Relaxed structures from a DFT study of an O vacancy near the interface of Al2O3 on 4H-SiC(0001)

They can include metastable forms and reference structures, such as a clean host or a free molecule. Learned potentials proposed many of the starting structures, and made any amorphous part.

A periodic cell (Al50C75H4O80Si75), relaxed in r2SCAN:
284
Lattice="11.0974 0 0 -0.4268 11.0892 0 0.2194 0.2714 24.2736" pbc="T T T"
C 8.174 0.786 0.121
C 10.322 3.071 0.213
C 7.31 3.736 0.199
C 4.28 4.428 0.17
C 6.482 6.643 0.213
C 0.439 8.195 0.221
C 5.582 9.616 0.176
C 0.053 0.082 0.309
C 5.169 1.503 0.314
C 3.425 7.5 0.285
C 8.68 8.902 0.25
C 2.586 10.46 0.29
C 2.217 2.324 0.376
C 1.293 5.222 0.384
C 9.454 5.967 0.424
Si 6.479 0.252 0.801
Si 8.601 2.511 0.785
Si 5.603 3.259 0.834
Si 4.735 6.177 0.76
Si 6.886 8.387 0.783
Si 0.455 1.834 0.881
Si 7.723 5.437 0.898
Si 1.702 7.001 0.877
Si 3.918 9.193 0.904
Si 0.87 9.887 0.894
Si 8.993 10.671 0.857
Si 3.486 1.058 0.988
Si 2.637 4.043 1.003
Si 10.7 4.728 1.049
Si 9.908 7.685 0.988
C 6.454 0.284 2.724
C 8.585 2.511 2.722
C 5.588 3.257 2.746
C 4.722 6.213 2.705
C 6.892 8.425 2.71
C 3.459 1.045 2.831
C 0.478 1.795 2.778
C 7.716 5.459 2.787
C 1.736 6.955 2.783
C 9.865 7.694 2.843
C 3.877 9.191 2.78
C 0.9 9.912 2.783
C 9.006 10.654 2.756
C 2.606 4.012 2.85
C 10.703 4.729 2.882
Si 1.739 0.547 3.42
Si 9.852 1.292 3.391
Si 6.875 2.017 3.363
Si 3.898 2.777 3.438
Si 8.979 4.223 3.431
Si 6.001 4.984 3.388
Si 3.032 5.747 3.419
Si 8.142 7.191 3.407
Si 5.17 7.934 3.359
Si 2.172 8.678 3.417
Si 10.282 9.428 3.42
Si 7.299 10.149 3.376
Si 4.328 10.897 3.415
Si 0.895 3.501 3.462
Si 0.044 6.466 3.463
C 1.734 0.543 5.308
C 9.844 1.292 5.294
C 6.855 2.021 5.275
C 3.876 2.766 5.322
C 0.887 3.499 5.338
C 8.981 4.235 5.32
C 5.994 4.986 5.29
C 3.02 5.731 5.314
C 0.034 6.461 5.34
C 8.132 7.199 5.302
C 5.153 7.936 5.273
C 2.165 8.675 5.311
C 10.274 9.426 5.307
C 7.285 10.151 5.279
C 4.301 10.895 5.304
Si 6.434 0.295 5.914
Si 3.442 1.036 5.931
Si 0.454 1.771 5.938
Si 8.551 2.513 5.928
Si 5.585 3.261 5.926
Si 2.594 4.002 5.946
Si 10.694 4.733 5.948
Si 7.7 5.474 5.929
Si 4.724 6.219 5.932
Si 9.84 7.698 5.932
Si 6.852 8.432 5.921
Si 3.875 9.166 5.927
Si 0.883 9.906 5.935
Si 8.987 10.654 5.918
Si 1.74 6.952 5.954
C 6.415 0.294 7.799
C 3.429 1.035 7.815
C 0.45 1.767 7.821
C 8.536 2.514 7.819
C 5.573 3.265 7.816
C 2.581 3.998 7.834
C 10.685 4.731 7.83
C 7.698 5.479 7.815
C 4.713 6.218 7.825
C 1.73 6.942 7.841
C 9.832 7.697 7.809
C 6.838 8.434 7.811
C 3.86 9.168 7.825
C 0.877 9.894 7.819
C 8.979 10.653 7.804
Si 8.111 0.78 8.436
Si 5.141 1.534 8.427
Si 10.252 2.996 8.43
Si 8.546 8.926 8.439
Si 10.694 11.123 8.441
Si 2.157 2.271 8.454
Si 7.268 3.77 8.47
Si 4.288 4.492 8.46
Si 1.293 5.218 8.476
Si 9.402 5.977 8.451
Si 6.42 6.708 8.459
Si 3.433 7.447 8.474
Si 0.441 8.167 8.458
Si 5.562 9.665 8.464
Si 2.576 10.4 8.458
C 8.088 0.771 10.332
C 5.125 1.542 10.296
C 10.233 2.979 10.301
C 9.403 5.989 10.325
C 6.414 6.712 10.341
C 8.537 8.931 10.314
C 10.695 11.105 10.331
C 2.152 2.275 10.368
C 7.259 3.784 10.398
C 4.27 4.488 10.362
C 1.274 5.2 10.39
C 3.415 7.446 10.381
C 0.44 8.149 10.353
C 5.544 9.67 10.377
C 2.563 10.404 10.361
Si 3.434 1.043 10.947
Si 0.428 1.756 10.903
Si 8.524 2.494 10.875
Si 8.966 10.641 10.919
Si 6.371 0.311 10.969
Si 5.54 3.253 10.966
Si 2.567 3.999 10.984
Si 10.628 4.711 10.956
Si 7.718 5.543 11.032
Si 4.72 6.219 10.969
Si 1.709 6.914 10.991
Si 9.813 7.709 10.96
Si 6.831 8.435 10.986
Si 3.842 9.173 10.993
Si 0.868 9.86 10.969
H 0.423 1.733 12.383
O 8.446 2.401 12.536
O 10.46 4.596 12.536
H 4.705 6.192 12.461
O 6.18 0.455 12.625
O 3.539 1.095 12.616
O 5.455 3.118 12.623
O 9.707 7.876 12.614
O 6.867 8.356 12.587
O 3.749 9.298 12.644
O 0.85 9.624 12.619
O 9.066 10.702 12.554
O 2.658 4.01 12.673
O 7.878 5.742 12.659
O 1.791 6.865 12.661
Al 8.053 7.464 13.519
Al 4.22 10.893 13.538
Al 6.783 2.164 13.609
Al 9.212 3.972 13.617
Al 3.748 2.764 13.669
Al 1.961 8.474 13.721
Al 10.201 9.396 13.71
Al 9.579 1.003 13.753
Al 2.455 5.433 13.969
O 10.25 2.595 14.236
O 7.517 3.653 14.428
O 10.55 11.114 14.377
O 7.957 0.952 14.55
O 4.975 1.725 14.613
O 8.705 8.88 14.625
O 2.682 10.199 14.628
O 2.068 1.891 14.709
O 3.811 4.326 14.801
O 2.849 7.074 14.765
O 0.423 8.624 14.822
Al 1.147 11.229 14.885
O 1.033 4.699 14.964
O 9.411 5.217 14.954
Al 0.664 2.932 15.052
O 7.388 6.872 15.147
O 5.203 10.354 15.125
Al 7.577 5.131 15.379
Al 6.725 11.111 15.742
Al 10.873 5.626 15.919
Al 3.848 9.562 16.06
Al 8.097 8.339 16.198
Al 4.833 1.349 16.316
Al 4.431 4.391 16.455
Al 2.833 7.103 16.53
O 0.674 10.866 16.6
O 0.072 2.565 16.709
O 6.336 4.419 16.691
O 0.937 6.756 16.727
Al 0.386 8.508 16.652
O 6.53 1.412 16.844
O 2.292 8.845 16.82
O 4.535 7.977 16.854
O 7.415 9.988 16.891
O 3.566 11.068 17.035
O 9.687 8.231 17.125
O 4.17 2.761 17.173
O 3.275 5.508 17.313
O 9.755 5.335 17.367
Al 0.352 1.091 17.68
Al 7.029 2.968 17.679
O 7.36 7.402 17.678
Al 1.962 10.466 17.826
Al 10.424 3.736 17.965
O 8.738 2.85 18.146
Al 5.701 7.77 18.188
Al 8.974 6.711 18.254
O 2.002 1.124 18.42
Al 1.784 5.115 18.44
O 0.594 9.125 18.549
O 9.724 11.201 18.506
Al 3.418 2.139 18.654
Al 7.16 10.34 18.663
O 5.599 9.484 18.878
Al 9.965 9.271 19.094
O 10.862 2.404 19.212
O 6.283 3.502 19.313
O 2.726 9.977 19.32
Al 9.229 1.488 19.375
O 2.627 3.552 19.362
O 7.477 0.878 19.45
O 4.728 1.162 19.48
O 5.449 6.473 19.493
O 9.933 7.446 19.539
O 8.309 5.598 19.587
O 8.209 9.349 19.615
O 1.72 6.484 19.698
Al 4.34 10.433 19.674
Al 1.812 8.406 19.808
Al 6.653 5.184 19.86
Al 1.178 2.869 20.129
Al 5.979 2.107 20.439
O 3.433 8.143 20.594
Al 9.482 6.334 20.893
O 10.229 9.81 20.937
Al 4.474 6.881 21.011
O 1.592 1.368 21.076
O 9.643 1.227 21.2
O 0.719 4.176 21.198
Al 1.543 5.826 21.431
Al 8.547 9.204 21.409
O 4.523 10.33 21.442
Al 11.191 0.348 21.508
O 1.38 9.057 21.499
O 4.482 2.566 21.6
O 3.462 5.488 21.6
O 6.556 5.175 21.704
O 8.301 7.41 21.694
O 7.239 2.351 21.778
O -0.049 6.824 21.788
O 5.743 7.883 21.855
O 9.278 4.7 21.981
Al 3.04 9.313 22.034
O 7.288 10.381 21.957
Al 3.062 1.429 22.135
Al 8.288 0.96 22.378
Al 7.697 3.972 22.501
Al 5.772 9.604 22.482
Al 3.952 4.071 22.605
Al 6.912 6.794 22.555
Al 0.037 8.505 22.557
Al 10.864 4.215 22.723
O 2.765 10.942 23.042
O 3.511 8.038 23.136
O 9.394 9.143 23.106
O 0.377 0.349 23.162
O 2.651 2.802 23.178
O 1.271 5.236 23.227
H 5.366 1.767 23.493
H 9.723 6.284 23.61

A periodic cell (Al50C75H4O80Si75, charge +2), relaxed in r2SCAN:
284
Lattice="11.0974 0 0 -0.4268 11.0892 0 0.2194 0.2714 24.2736" pbc="T T T"
C 8.178 0.797 0.117
C 10.321 3.068 0.186
C 7.312 3.746 0.2
C 4.279 4.443 0.173
C 6.481 6.655 0.213
C 0.433 8.205 0.204
C 8.671 8.909 0.248
C 5.587 9.635 0.173
C 0.048 0.074 0.266
C 5.17 1.514 0.307
C 3.424 7.498 0.262
C 2.575 10.479 0.302
C 2.213 2.34 0.373
C 1.279 5.23 0.36
C 9.45 5.975 0.411
Si 6.485 0.272 0.807
Si 8.603 2.518 0.785
Si 5.607 3.266 0.838
Si 4.747 6.178 0.77
Si 6.888 8.397 0.792
Si 0.453 1.829 0.856
Si 7.726 5.444 0.9
Si 1.685 7.004 0.863
Si 3.924 9.209 0.889
Si 0.858 9.893 0.894
Si 8.995 10.677 0.856
Si 3.489 1.077 0.987
Si 2.628 4.054 1.001
Si 10.691 4.729 1.03
Si 9.903 7.69 0.985
C 6.461 0.288 2.72
C 8.591 2.513 2.715
C 5.593 3.26 2.741
C 4.725 6.219 2.698
C 6.895 8.43 2.708
C 3.463 1.051 2.824
C 0.479 1.787 2.756
C 2.607 4.018 2.841
C 7.722 5.462 2.782
C 1.742 6.958 2.763
C 9.869 7.695 2.835
C 3.878 9.191 2.758
C 0.9 9.914 2.776
C 9.009 10.653 2.75
C 10.706 4.727 2.864
Si 1.744 0.547 3.414
Si 9.857 1.29 3.387
Si 6.883 2.019 3.362
Si 3.902 2.78 3.433
Si 0.897 3.496 3.449
Si 8.986 4.223 3.426
Si 6.009 4.985 3.384
Si 3.035 5.749 3.413
Si 8.148 7.193 3.406
Si 5.176 7.938 3.357
Si 2.174 8.681 3.407
Si 10.284 9.428 3.42
Si 7.305 10.152 3.379
Si 4.334 10.901 3.408
Si 0.047 6.463 3.452
C 1.746 0.538 5.302
C 9.856 1.284 5.289
C 6.869 2.015 5.27
C 3.888 2.761 5.313
C 0.898 3.49 5.326
C 8.993 4.23 5.312
C 6.006 4.981 5.281
C 3.031 5.728 5.304
C 0.045 6.456 5.329
C 8.143 7.196 5.299
C 5.165 7.935 5.267
C 2.178 8.673 5.301
C 10.285 9.422 5.306
C 7.298 10.147 5.281
C 4.316 10.89 5.295
Si 6.449 0.29 5.915
Si 3.456 1.029 5.924
Si 0.466 1.763 5.933
Si 8.566 2.506 5.924
Si 5.598 3.253 5.915
Si 2.607 3.995 5.932
Si 10.707 4.724 5.937
Si 7.714 5.469 5.921
Si 4.738 6.214 5.921
Si 1.752 6.949 5.942
Si 9.852 7.693 5.929
Si 6.866 8.427 5.922
Si 3.888 9.165 5.921
Si 0.895 9.901 5.931
Si 9.001 10.649 5.923
C 6.437 0.283 7.807
C 3.451 1.021 7.813
C 0.467 1.752 7.818
C 8.557 2.502 7.817
C 5.595 3.25 7.802
C 2.605 3.986 7.819
C 10.706 4.719 7.82
C 7.718 5.468 7.806
C 4.736 6.208 7.813
C 1.75 6.936 7.83
C 9.848 7.688 7.811
C 6.857 8.424 7.818
C 3.88 9.163 7.821
C 0.894 9.883 7.82
C 8.998 10.643 7.815
Si 8.134 0.772 8.446
Si 5.163 1.524 8.426
Si 2.176 2.258 8.437
Si 10.273 2.982 8.425
Si 4.318 4.477 8.437
Si 1.318 5.206 8.45
Si 9.422 5.963 8.439
Si 3.459 7.438 8.449
Si 10.714 11.109 8.449
Si 7.288 3.757 8.453
Si 6.444 6.693 8.455
Si 0.457 8.156 8.452
Si 8.564 8.917 8.45
Si 5.585 9.654 8.467
Si 2.59 10.387 8.455
C 5.152 1.527 10.304
C 2.178 2.257 10.347
C 10.262 2.963 10.302
C 4.316 4.467 10.338
C 9.43 5.965 10.316
C 6.445 6.686 10.348
C 8.556 8.92 10.34
C 8.118 0.765 10.357
C 7.285 3.768 10.372
C 1.317 5.183 10.361
C 3.453 7.437 10.354
C 0.458 8.124 10.358
C 5.574 9.653 10.394
C 2.578 10.384 10.375
C 10.721 11.084 10.351
Si 3.455 1.032 10.929
Si 0.459 1.742 10.904
Si 8.547 2.498 10.873
Si 2.615 3.976 10.93
Si 10.676 4.697 10.927
Si 4.745 6.196 10.94
Si 1.752 6.894 10.936
Si 8.994 10.634 10.947
Si 6.401 0.299 10.984
Si 5.585 3.235 10.968
Si 7.752 5.505 11.021
Si 9.824 7.679 10.959
Si 6.853 8.403 11.008
Si 3.871 9.161 10.969
Si 0.88 9.825 10.994
H 0.48 1.716 12.385
H 4.676 6.16 12.447
O 8.439 2.505 12.541
O 10.554 4.6 12.514
O 6.216 0.431 12.637
O 3.55 1.096 12.603
O 2.782 4 12.606
O 1.929 6.864 12.611
O 9.689 7.816 12.623
O 6.862 8.258 12.609
O 9.122 10.705 12.591
O 5.547 3.112 12.651
O 7.948 5.637 12.664
O 3.74 9.284 12.651
O 0.859 9.513 12.666
Al 2.215 8.515 13.544
Al 4.268 10.975 13.536
Al 6.936 2.279 13.644
Al 3.8 2.775 13.627
Al 9.238 4.056 13.566
Al 8.046 7.379 13.558
Al 10.177 9.284 13.727
Al 9.657 0.947 13.843
Al 2.705 5.48 13.803
O 10.301 2.586 14.202
O 10.609 10.971 14.47
O 7.988 0.969 14.587
O 4.892 1.666 14.62
O 7.701 3.702 14.601
O 8.64 8.893 14.632
O 2.593 10.185 14.619
O 2.055 2.016 14.687
O 3.926 4.369 14.738
O 1.221 4.86 14.663
O 2.927 7.143 14.736
Al 1.603 0.285 14.911
Al 0.69 3.154 14.946
O 9.656 5.336 14.852
O 0.144 8.072 14.854
Al 0.087 6.18 15.081
O 5.148 10.327 15.12
O 7.512 6.815 15.251
Al 7.92 5.131 15.676
Al 6.672 11.113 15.734
Al 3.759 9.552 16.01
Al 8.046 8.365 16.217
Al 4.719 1.31 16.318
Al 4.535 4.412 16.377
Al 2.746 7.047 16.501
O 0.057 2.898 16.658
O 6.316 4.395 16.738
O 0.918 6.566 16.695
Al 0.274 8.232 16.741
O 2.1 8.819 16.723
O 0.787 11.223 16.683
O 6.403 1.338 16.848
O 4.362 8.054 16.93
O 7.362 10.006 16.91
O 3.446 11.03 17.033
O 4.18 2.795 17.157
O 9.597 8.292 17.216
O 9.032 5.191 17.257
O 3.491 5.573 17.329
Al 0.386 1.39 17.652
Al 6.807 2.914 17.666
Al 9.902 3.699 17.673
O 7.172 7.444 17.745
Al 1.87 10.328 17.741
O 8.506 2.681 18.014
Al 5.522 7.796 18.236
Al 8.639 6.58 18.316
O 10.257 0.431 18.529
O 0.551 9.013 18.547
O 1.848 1.757 18.599
Al 3.499 2.327 18.717
Al 7.093 10.352 18.682
O 5.529 9.498 18.931
O 10.659 2.961 19.148
Al 3.279 5.529 19.132
Al 9.914 9.032 19.056
O 6.124 3.455 19.341
O 2.56 10.13 19.325
Al 9.188 1.589 19.374
O 5.042 6.285 19.427
O 9.845 7.223 19.444
O 7.42 0.878 19.514
O 4.67 1.165 19.483
O 2.866 3.827 19.482
O 8.222 9.373 19.579
O 8.041 5.587 19.69
Al 4.239 10.426 19.713
O 1.943 6.582 19.767
Al 1.192 2.948 19.944
Al 6.403 5.132 19.94
Al 1.827 8.489 19.869
Al 5.98 2.027 20.463
O 3.526 8.37 20.573
Al 9.41 6.281 20.915
O 10.232 9.757 20.9
O 1.515 1.469 21.081
O 0.742 4.219 21.13
O 9.655 1.289 21.165
Al 11.175 0.361 21.443
Al 1.438 5.86 21.448
Al 8.542 9.229 21.406
O 1.394 9.084 21.535
O 4.523 10.458 21.495
O 4.454 2.586 21.607
O 3.431 5.554 21.635
Al 4.23 7.165 21.585
O 11.016 6.893 21.708
O 8.276 7.43 21.656
O 7.237 2.372 21.78
O 6.456 5.184 21.772
O 5.776 7.972 21.888
O 7.319 10.438 21.931
O 9.267 4.699 21.962
Al 2.989 1.52 22.122
Al 3.005 9.501 22.093
Al 8.325 1.01 22.381
Al 7.667 3.989 22.513
Al 5.813 9.717 22.492
Al 3.963 4.087 22.627
Al 6.917 6.818 22.563
Al -0.007 8.562 22.552
Al 10.873 4.155 22.676
O 2.692 11.037 23.046
O 3.484 8.025 23.051
O 9.354 9.118 23.098
O -0.132 11.318 23.112
O 2.612 2.878 23.176
O 1.21 5.274 23.203
H 5.365 1.772 23.487
H 9.725 6.286 23.597

A periodic cell (Al50C75H4O80Si75, charge +2), relaxed in r2SCAN:
284
Lattice="11.0974 0 0 -0.4268 11.0892 0 0.2194 0.2714 24.2736" pbc="T T T"
C 8.173 0.809 0.112
C 10.325 3.09 0.227
C 7.308 3.755 0.21
C 4.273 4.447 0.175
C 6.482 6.662 0.221
C 0.445 8.209 0.229
C 8.687 8.922 0.245
C 5.585 9.64 0.17
C 0.059 0.105 0.276
C 5.167 1.525 0.308
C 3.428 7.518 0.272
C 2.58 10.487 0.281
C 2.204 2.346 0.391
C 1.294 5.244 0.4
C 9.459 5.983 0.431
Si 6.48 0.275 0.801
Si 8.603 2.531 0.791
Si 5.602 3.276 0.84
Si 4.737 6.196 0.767
Si 6.892 8.407 0.781
Si 9.001 10.693 0.84
Si 0.453 1.849 0.894
Si 7.727 5.455 0.905
Si 1.711 7.018 0.888
Si 3.923 9.214 0.893
Si 0.87 9.909 0.887
Si 3.488 1.081 0.982
Si 2.636 4.061 1.021
Si 9.913 7.702 0.996
Si 10.704 4.747 1.066
C 6.469 0.3 2.721
C 8.6 2.525 2.723
C 5.6 3.271 2.748
C 4.734 6.229 2.707
C 6.908 8.442 2.706
C 9.026 10.67 2.744
C 3.472 1.06 2.827
C 0.491 1.805 2.785
C 7.731 5.474 2.789
C 1.754 6.971 2.788
C 9.882 7.708 2.846
C 3.89 9.207 2.77
C 0.914 9.929 2.777
C 2.62 4.027 2.862
C 10.719 4.744 2.893
Si 1.757 0.559 3.422
Si 9.869 1.304 3.392
Si 6.892 2.031 3.361
Si 3.914 2.787 3.441
Si 8.996 4.237 3.433
Si 6.017 4.998 3.388
Si 3.05 5.761 3.427
Si 8.16 7.205 3.407
Si 5.186 7.951 3.356
Si 2.189 8.695 3.417
Si 10.3 9.443 3.418
Si 7.319 10.165 3.37
Si 4.344 10.911 3.411
Si 0.911 3.511 3.469
Si 0.063 6.481 3.469
C 1.763 0.548 5.314
C 9.874 1.297 5.295
C 6.886 2.029 5.271
C 3.904 2.769 5.326
C 0.915 3.503 5.345
C 9.011 4.246 5.319
C 6.021 4.996 5.291
C 3.048 5.739 5.322
C 0.065 6.471 5.347
C 8.162 7.209 5.302
C 5.179 7.949 5.274
C 2.194 8.686 5.316
C 10.305 9.435 5.309
C 7.317 10.16 5.276
C 4.33 10.902 5.303
Si 6.466 0.303 5.905
Si 3.473 1.038 5.933
Si 0.484 1.774 5.941
Si 8.586 2.521 5.916
Si 5.617 3.267 5.916
Si 2.625 4.006 5.944
Si 10.725 4.739 5.946
Si 7.731 5.484 5.922
Si 4.754 6.231 5.93
Si 9.872 7.706 5.932
Si 6.882 8.44 5.915
Si 3.903 9.178 5.933
Si 0.914 9.912 5.942
Si 9.021 10.66 5.917
Si 1.773 6.963 5.957
C 6.459 0.298 7.795
C 3.469 1.029 7.828
C 0.491 1.761 7.833
C 8.588 2.52 7.805
C 5.62 3.265 7.807
C 2.626 3.995 7.834
C 10.731 4.731 7.832
C 7.742 5.485 7.808
C 4.755 6.228 7.828
C 9.875 7.7 7.818
C 6.878 8.435 7.81
C 3.899 9.177 7.845
C 0.916 9.893 7.838
C 9.023 10.653 7.81
C 1.775 6.949 7.852
Si 8.159 0.793 8.41
Si 5.184 1.535 8.416
Si 10.299 2.996 8.429
Si 7.323 3.771 8.441
Si 4.34 4.495 8.437
Si 9.447 5.975 8.441
Si 8.583 8.925 8.434
Si 2.201 2.266 8.451
Si 1.343 5.22 8.464
Si 6.467 6.707 8.457
Si 3.48 7.455 8.485
Si 0.483 8.167 8.469
Si 5.613 9.668 8.46
Si 2.608 10.398 8.486
Si 10.739 11.117 8.456
C 8.151 0.795 10.302
C 5.181 1.543 10.295
C 10.294 2.976 10.312
C 4.343 4.484 10.335
C 9.46 5.974 10.319
C 8.577 8.927 10.318
C 2.207 2.263 10.372
C 7.335 3.779 10.362
C 1.347 5.194 10.38
C 6.473 6.697 10.352
C 3.475 7.459 10.412
C 0.484 8.131 10.382
C 5.617 9.676 10.374
C 2.589 10.398 10.429
C 10.74 11.09 10.37
Si 6.458 0.328 10.928
Si 0.483 1.751 10.917
Si 8.585 2.503 10.875
Si 5.634 3.262 10.907
Si 2.645 3.985 10.931
Si 10.706 4.708 10.943
Si 9.843 7.688 10.946
Si 8.99 10.651 10.873
Si 3.492 1.048 10.96
Si 7.784 5.515 11.016
Si 4.775 6.211 10.962
Si 1.771 6.902 10.988
Si 6.879 8.416 11.005
Si 3.92 9.198 11.015
Si 0.885 9.82 11.046
H 0.489 1.723 12.402
O 10.586 4.606 12.531
H 4.734 6.149 12.462
O 8.999 10.733 12.531
O 6.354 0.51 12.591
O 8.492 2.438 12.559
O 5.638 3.192 12.586
O 2.825 3.982 12.617
O 9.679 7.847 12.609
O 6.909 8.264 12.609
O 3.94 9.422 12.646
O 3.68 1.149 12.654
O 7.986 5.628 12.662
O 1.845 6.801 12.677
O 0.721 9.479 12.737
Al 4.458 10.955 13.381
Al 4.069 2.891 13.521
Al 9.938 9.463 13.528
Al 9.276 4.063 13.588
Al 8.066 7.332 13.556
Al 6.919 2.286 13.693
Al 9.561 1.043 13.768
Al 2.667 5.378 13.861
Al 1.775 8.25 13.864
O 10.299 2.602 14.226
O 10.457 11.005 14.396
O 7.964 0.98 14.631
O 5.128 1.891 14.616
O 7.712 3.705 14.582
O 8.689 8.84 14.635
O 3.972 4.346 14.726
O 2.369 9.833 14.708
O 1.26 4.671 14.827
O 2.954 6.973 14.764
O 1.969 1.731 14.895
O 9.67 5.271 14.911
Al 1.05 11.121 14.907
Al 0.707 2.949 15.032
O 0.4 7.714 15.066
O 5.045 10.485 15.094
O 7.537 6.771 15.238
Al 0.115 5.928 15.346
Al 7.916 5.09 15.701
Al 6.649 11.138 15.784
Al 3.707 9.575 15.973
Al 4.675 1.296 16.215
Al 8.108 8.31 16.224
Al 4.521 4.33 16.388
Al 3.242 7.105 16.46
O 0.552 10.749 16.607
O 11.09 2.699 16.729
O 6.284 4.33 16.742
O 4.664 8.118 16.769
O 6.311 1.28 16.908
Al 0.408 8.075 16.926
O 2.248 8.531 16.934
O 7.371 9.978 16.888
O 3.326 11.036 16.925
O 4.062 2.743 17.115
O 0.785 6.177 17.119
O 9.669 8.136 17.21
O 9.029 5.106 17.277
O 3.453 5.549 17.283
Al 0.247 1.059 17.498
Al 6.735 2.858 17.706
Al 9.819 3.57 17.68
O 7.285 7.419 17.716
Al 1.818 10.459 17.844
O 8.431 2.568 17.96
Al 1.963 5.417 18.337
Al 8.759 6.573 18.312
Al 5.676 7.841 18.254
O 1.815 1.165 18.366
O 10.091 0.327 18.501
Al 3.219 2.203 18.573
O 0.546 9.011 18.596
Al 7.112 10.36 18.676
O 5.529 9.54 18.893
O 2.195 3.7 18.996
Al 9.906 9.058 19.109
O 10.478 2.916 19.233
O 2.64 10.036 19.311
O 4.545 1.231 19.442
Al 9.097 1.545 19.396
O 6.126 3.492 19.351
O 7.354 0.858 19.528
O 5.363 6.516 19.522
O 9.879 7.257 19.507
O 8.182 9.326 19.585
O 8.171 5.546 19.693
O 1.726 6.523 19.707
Al 4.263 10.498 19.681
Al 6.507 5.169 19.914
Al 1.813 8.451 19.857
Al 0.916 2.968 20.065
Al 5.834 2.109 20.486
O 3.429 8.221 20.591
O 10.192 9.796 20.87
O 1.455 1.483 20.983
Al 9.427 6.282 20.955
Al 4.433 6.952 21.09
O 9.595 1.252 21.177
O 0.694 4.256 21.2
Al 8.527 9.22 21.424
O 4.509 10.394 21.438
Al 11.123 0.344 21.472
Al 1.521 5.864 21.473
O 1.359 9.096 21.522
O 4.346 2.608 21.57
O 3.421 5.519 21.594
O 8.286 7.428 21.706
O 7.159 2.375 21.783
O 6.472 5.193 21.752
O 11.033 6.859 21.775
O 5.745 7.934 21.858
O 7.284 10.404 21.948
O 9.251 4.705 22.014
Al 2.897 1.491 22.126
Al 3.021 9.38 22.07
Al 8.242 0.996 22.377
Al 7.645 3.988 22.522
Al 5.763 9.653 22.48
Al 3.901 4.106 22.632
Al 6.889 6.822 22.573
Al 0.035 8.503 22.593
Al 10.853 4.238 22.756
O 2.725 11.002 23.017
O 0.41 0.42 23.116
O 3.505 8.043 23.108
O 9.411 9.18 23.092
O 2.573 2.858 23.188
O 1.255 5.278 23.241
H 5.353 1.783 23.488
H 9.729 6.301 23.617
